Relaxed crystal structures

Pt2IrO6 (P-3m1), relaxed in r2SCAN:
{"group": "P-3m1", "cell": {"a": 3.122, "c": 12.854}, "sites": [["Pt", "2c", 0, 0, 0.334], ["Ir", "1a", 0, 0, 0], ["O", "2d", "1/3", "2/3", 0.0693], ["O", "2d", "1/3", "2/3", 0.4067], ["O", "2d", "1/3", "2/3", 0.7387]]}

Pt2IrO6 (Pnnm), relaxed in r2SCAN:
{"group": "Pnnm", "cell": {"a": 4.459, "b": 4.58, "c": 9.459}, "sites": [["Ir", "2a", 0, 0, 0], ["Pt", "4e", 0, 0, 0.333], ["O", "4g", 0.2744, 0.332, 0], ["O", "8h", 0.2714, 0.3469, 0.3338]]}

Pt2IrO6 (Pnnm), relaxed in r2SCAN:
{"group": "Pnnm", "cell": {"a": 4.451, "b": 13.737, "c": 3.157}, "sites": [["Ir", "2a", 0, 0, 0], ["Pt", "4g", -0.0029, 0.3338, 0], ["O", "4g", 0.2691, 0.1125, 0], ["O", "4g", 0.2781, 0.4474, 0], ["O", "4g", 0.2688, 0.7836, 0]]}

Pt2IrO6 (P21/c), relaxed in r2SCAN:
{"group": "P2_1/c", "cell": {"a": 7.722, "b": 4.571, "c": 5.464, "beta": 89.98}, "sites": [["Ir", "2a", 0, 0, 0], ["Pt", "4e", 0.3329, 0.0001, 0.6655], ["O", "4e", 0.0919, 0.3272, 0.1892], ["O", "4e", 0.4224, 0.3521, 0.8428], ["O", "4e", 0.7583, 0.3466, 0.5148]]}

Pt2IrO6 (C2/m), relaxed in r2SCAN:
{"group": "C2/m", "cell": {"a": 14.619, "b": 3.145, "c": 4.355, "beta": 91.67}, "sites": [["Ir", "2a", 0, 0, 0], ["Pt", "4i", 0.6593, 0, 0.5151], ["O", "4i", 0.1084, 0, 0.278], ["O", "4i", 0.5506, 0, 0.7821], ["O", "4i", 0.2237, 0, 0.7269]]}

Pt2IrO6 (Pbcn), relaxed in r2SCAN:
{"group": "Pbcn", "cell": {"a": 13.225, "b": 5.579, "c": 5.215}, "sites": [["Ir", "4c", 0, 0.144, 0.25], ["Pt", "8d", 0.1667, 0.3544, 0.7452], ["O", "8d", 0.0863, 0.3886, 0.4174], ["O", "8d", 0.0784, 0.1083, 0.9202], ["O", "8d", 0.2495, 0.1006, 0.5648]]}

Pt2IrO6 (P2/m), relaxed in r2SCAN:
{"group": "P2/m", "cell": {"a": 38.296, "b": 3.153, "c": 6.37, "beta": 90.24}, "sites": [["Ir", "2m", 0.0414, 0, 0.2497], ["Ir", "2n", 0.0415, 0.5, 0.7501], ["Ir", "2m", 0.1245, 0, 0.7456], ["Ir", "2n", 0.1243, 0.5, 0.2462], ["Pt", "2m", 0.2078, 0, 0.2358], ["Pt", "2n", 0.2079, 0.5, 0.7368], ["Pt", "2m", 0.2914, 0, 0.739], ["Pt", "2n", 0.2914, 0.5, 0.2393], ["Pt", "2m", 0.3748, 0, 0.2435], ["Pt", "2n", 0.3749, 0.5, 0.7435], ["Pt", "2m", 0.4583, 0, 0.7479], ["Pt", "2n", 0.4583, 0.5, 0.2479], ["O", "2m", 0.0924, 0, 0.2429], ["O", "2m", 0.9904, 0, 0.2523], ["O", "2m", 0.1756, 0, 0.7035], ["O", "2m", 0.0732, 0, 0.7551], ["O", "2m", 0.2596, 0, 0.1919], ["O", "2m", 0.1558, 0, 0.2582], ["O", "2m", 0.3432, 0, 0.6942], ["O", "2m", 0.2397, 0, 0.7826], ["O", "2m", 0.4266, 0, 0.1986], ["O", "2m", 0.3231, 0, 0.2884], ["O", "2m", 0.5101, 0, 0.7028], ["O", "2m", 0.4065, 0, 0.7929], ["O", "2n", 0.0409, 0.5, 0.0582], ["O", "2n", 0.0418, 0.5, 0.4416], ["O", "2n", 0.123, 0.5, 0.5537], ["O", "2n", 0.1254, 0.5, 0.9384], ["O", "2n", 0.1996, 0.5, 0.0453], ["O", "2n", 0.2154, 0.5, 0.4265], ["O", "2n", 0.2833, 0.5, 0.549], ["O", "2n", 0.2994, 0.5, 0.9293], ["O", "2n", 0.3668, 0.5, 0.0534], ["O", "2n", 0.3829, 0.5, 0.4336], ["O", "2n", 0.4502, 0.5, 0.5578], ["O", "2n", 0.4663, 0.5, 0.938]]}

Pt2IrO6 (P2/m), relaxed in r2SCAN:
{"group": "P2/m", "cell": {"a": 10.167, "b": 3.154, "c": 6.353, "beta": 109.28}, "sites": [["Ir", "1a", 0, 0, 0], ["Ir", "1f", 0, 0.5, 0.5], ["Pt", "2m", 0.3331, 0, 0.6619], ["Pt", "2n", 0.3334, 0.5, 0.1623], ["O", "2m", 0.2044, 0, 0.0564], ["O", "2m", 0.5398, 0, 0.7263], ["O", "2m", 0.126, 0, 0.5795], ["O", "2n", 0.9919, 0.5, 0.8031], ["O", "2n", 0.2998, 0.5, 0.4539], ["O", "2n", 0.3646, 0.5, 0.8686]]}

Pt2IrO6 (Pmma), no spin, relaxed in r2SCAN:
{"group": "Pmma", "cell": {"a": 6.396, "b": 3.171, "c": 38.343}, "sites": [["Ir", "2e", 0.25, 0, 0.0413], ["Ir", "2e", 0.25, 0, 0.8763], ["Ir", "2f", 0.25, 0.5, 0.9587], ["Ir", "2f", 0.25, 0.5, 0.1239], ["Pt", "2e", 0.25, 0, 0.2069], ["Pt", "2e", 0.25, 0, 0.7093], ["Pt", "2e", 0.25, 0, 0.3744], ["Pt", "2e", 0.25, 0, 0.5419], ["Pt", "2f", 0.25, 0.5, 0.793], ["Pt", "2f", 0.25, 0.5, 0.2906], ["Pt", "2f", 0.25, 0.5, 0.6256], ["Pt", "2f", 0.25, 0.5, 0.4581], ["O", "2e", 0.25, 0, 0.0922], ["O", "2e", 0.25, 0, 0.9903], ["O", "2e", 0.25, 0, 0.9273], ["O", "2e", 0.25, 0, 0.8252], ["O", "2e", 0.25, 0, 0.2585], ["O", "2e", 0.25, 0, 0.1551], ["O", "2e", 0.25, 0, 0.7612], ["O", "2e", 0.25, 0, 0.6577], ["O", "2e", 0.25, 0, 0.426], ["O", "2e", 0.25, 0, 0.3225], ["O", "2e", 0.25, 0, 0.5936], ["O", "2e", 0.25, 0, 0.4901], ["O", "4j", 0.5587, 0.5, 0.9588], ["O", "4j", 0.5581, 0.5, 0.1236], ["O", "4j", 0.5592, 0.5, 0.7943], ["O", "4j", 0.5592, 0.5, 0.2891], ["O", "4j", 0.5592, 0.5, 0.6267], ["O", "4j", 0.5592, 0.5, 0.4577]]}

Pt2IrO6 (Pmn21), relaxed in r2SCAN:
{"group": "Pmn2_1", "cell": {"a": 3.153, "b": 26.967, "c": 4.527}, "sites": [["Pt", "2a", 0, 0.0418, 0.0003], ["Pt", "2a", 0, 0.2092, 0.0009], ["Pt", "2a", 0, 0.7073, 0.0021], ["Pt", "2a", 0, 0.8745, 0.0002], ["Ir", "2a", 0, 0.3762, -0.001], ["Ir", "2a", 0, 0.5414, -0.0005], ["O", "2a", 0, 0.0858, 0.3574], ["O", "2a", 0, 0.1654, 0.6429], ["O", "2a", 0, 0.2536, 0.3552], ["O", "2a", 0, 0.3304, 0.6624], ["O", "2a", 0, 0.4259, 0.3131], ["O", "2a", 0, 0.4912, 0.6862], ["O", "2a", 0, 0.5905, 0.3164], ["O", "2a", 0, 0.6582, 0.6717], ["O", "2a", 0, 0.7508, 0.36], ["O", "2a", 0, 0.8306, 0.6428], ["O", "2a", 0, 0.9184, 0.3573], ["O", "2a", 0, 0.9979, 0.6433]]}
